Relaxed point defects in AgSiAuZnTe4 (I-4)

Each is one defect in a periodic cell, named by the atoms that it adds and removes. Nearby atoms may have rearranged, and its site needn't be the most stable one. Unless it was free, the lattice is the bulk crystal's, which may come from another functional.

One interstitial H atom (Ag6Au6HSi6Te24Zn6, charge +1), loosely relaxed in r2SCAN:
49
Lattice="-9.4325 3.1442 -5.9765 -3.1442 9.4325 5.9765 3.1442 9.4325 -5.9765" pbc="T T T"
Au -6.303 9.453 -9.017
Zn -3.091 12.497 -8.879
Au -6.705 16.002 -8.629
Te -7.793 7.724 -7.522
Te -4.792 11.092 -7.464
Te -7.837 13.886 -7.477
Si -6.222 6.346 -6.099
Ag -3.097 9.428 -5.982
Ag -9.364 9.465 -6.021
Si -6.261 12.55 -5.981
Ag -9.375 15.728 -6.049
Te -7.583 4.624 -4.702
Te -4.845 7.789 -4.526
Te 1.416 7.774 -4.538
Te -7.724 11.089 -4.496
Te -1.452 11.106 -4.501
Te -4.844 14.094 -4.537
Te -7.732 17.367 -4.523
H -8.572 5.784 -3.734
Au -3.144 6.274 -3.054
Zn -0.077 9.371 -3.076
Zn -6.292 9.426 -3.041
Au -9.479 12.605 -3.028
Au -3.204 12.6 -2.984
Zn -6.27 15.734 -3.036
Au -3.2 18.886 -3.01
Te -1.649 1.712 -1.544
Te -4.62 4.581 -1.5
Te -7.907 8.006 -1.462
Te -1.66 7.955 -1.516
Te -4.649 10.841 -1.516
Te -10.932 10.859 -1.529
Te -7.916 14.277 -1.549
Te -1.633 14.268 -1.526
Te -4.638 17.147 -1.507
Si -3.139 15.694 -0.057
Ag -0.081 18.813 -0.094
Si -3.145 3.113 -0.034
Ag -6.235 6.281 0.002
Si -9.453 9.445 -0.017
Si -3.138 9.418 -0.043
Ag -6.27 12.573 -0.047
Te -1.732 4.717 1.384
Te -1.691 10.95 1.404
Te -7.998 10.955 1.435
Te -4.578 14.208 1.429
Te -4.593 7.971 1.466
Zn -3.182 6.307 2.944
Zn -3.137 12.559 2.912

One interstitial H atom (Ag6Au6HSi6Te24Zn6, charge -1), loosely relaxed in r2SCAN:
49
Lattice="-9.4325 3.1442 -5.9765 -3.1442 9.4325 5.9765 3.1442 9.4325 -5.9765" pbc="T T T"
Ag -6.228 12.579 -11.798
Au -6.21 9.542 -8.959
Zn -3.113 12.607 -8.891
Au -6.393 15.844 -8.765
Te -7.807 7.827 -7.515
Te -4.704 11.139 -7.376
Te -7.817 13.997 -7.391
Si -6.806 5.754 -6.419
Si -6.261 12.571 -5.964
Ag -9.454 15.747 -5.912
Ag -3.171 9.312 -5.808
Te -5.033 7.654 -4.674
Te 1.421 7.789 -4.482
Te -7.632 10.991 -4.537
Te -1.425 11.076 -4.485
Te -4.826 14.108 -4.499
Te -7.699 17.402 -4.489
Te -7.809 4.803 -4.255
Au -3.269 6.499 -3.096
Zn -6.106 9.334 -3.069
Au -9.275 12.543 -3.114
Zn -0.006 9.432 -2.972
Au -3.121 12.61 -2.985
Zn -6.238 15.774 -2.977
Te -4.555 4.615 -1.478
Te -1.655 8 -1.475
Te -7.878 8.069 -1.45
Te -10.871 10.95 -1.456
Te -4.612 10.872 -1.485
Te -7.837 14.242 -1.545
Te -1.615 14.317 -1.475
Te -4.598 17.21 -1.466
Te -1.558 1.756 -1.413
H -10.812 14.274 -1.266
Si -3.125 3.157 0.027
Ag -6.228 6.303 0.004
Ag -0.035 6.305 0.009
Si -9.4 9.479 0.017
Si -3.116 9.467 0.011
Ag -6.251 12.545 0.004
Si -3.152 15.718 0.001
Te -1.712 4.685 1.533
Te -4.566 7.981 1.504
Te -1.707 10.943 1.543
Te -7.981 10.979 1.528
Te -4.642 14.279 1.466
Zn -3.105 6.371 3.033
Au -6.225 9.536 3.045
Zn -3.159 12.699 2.97
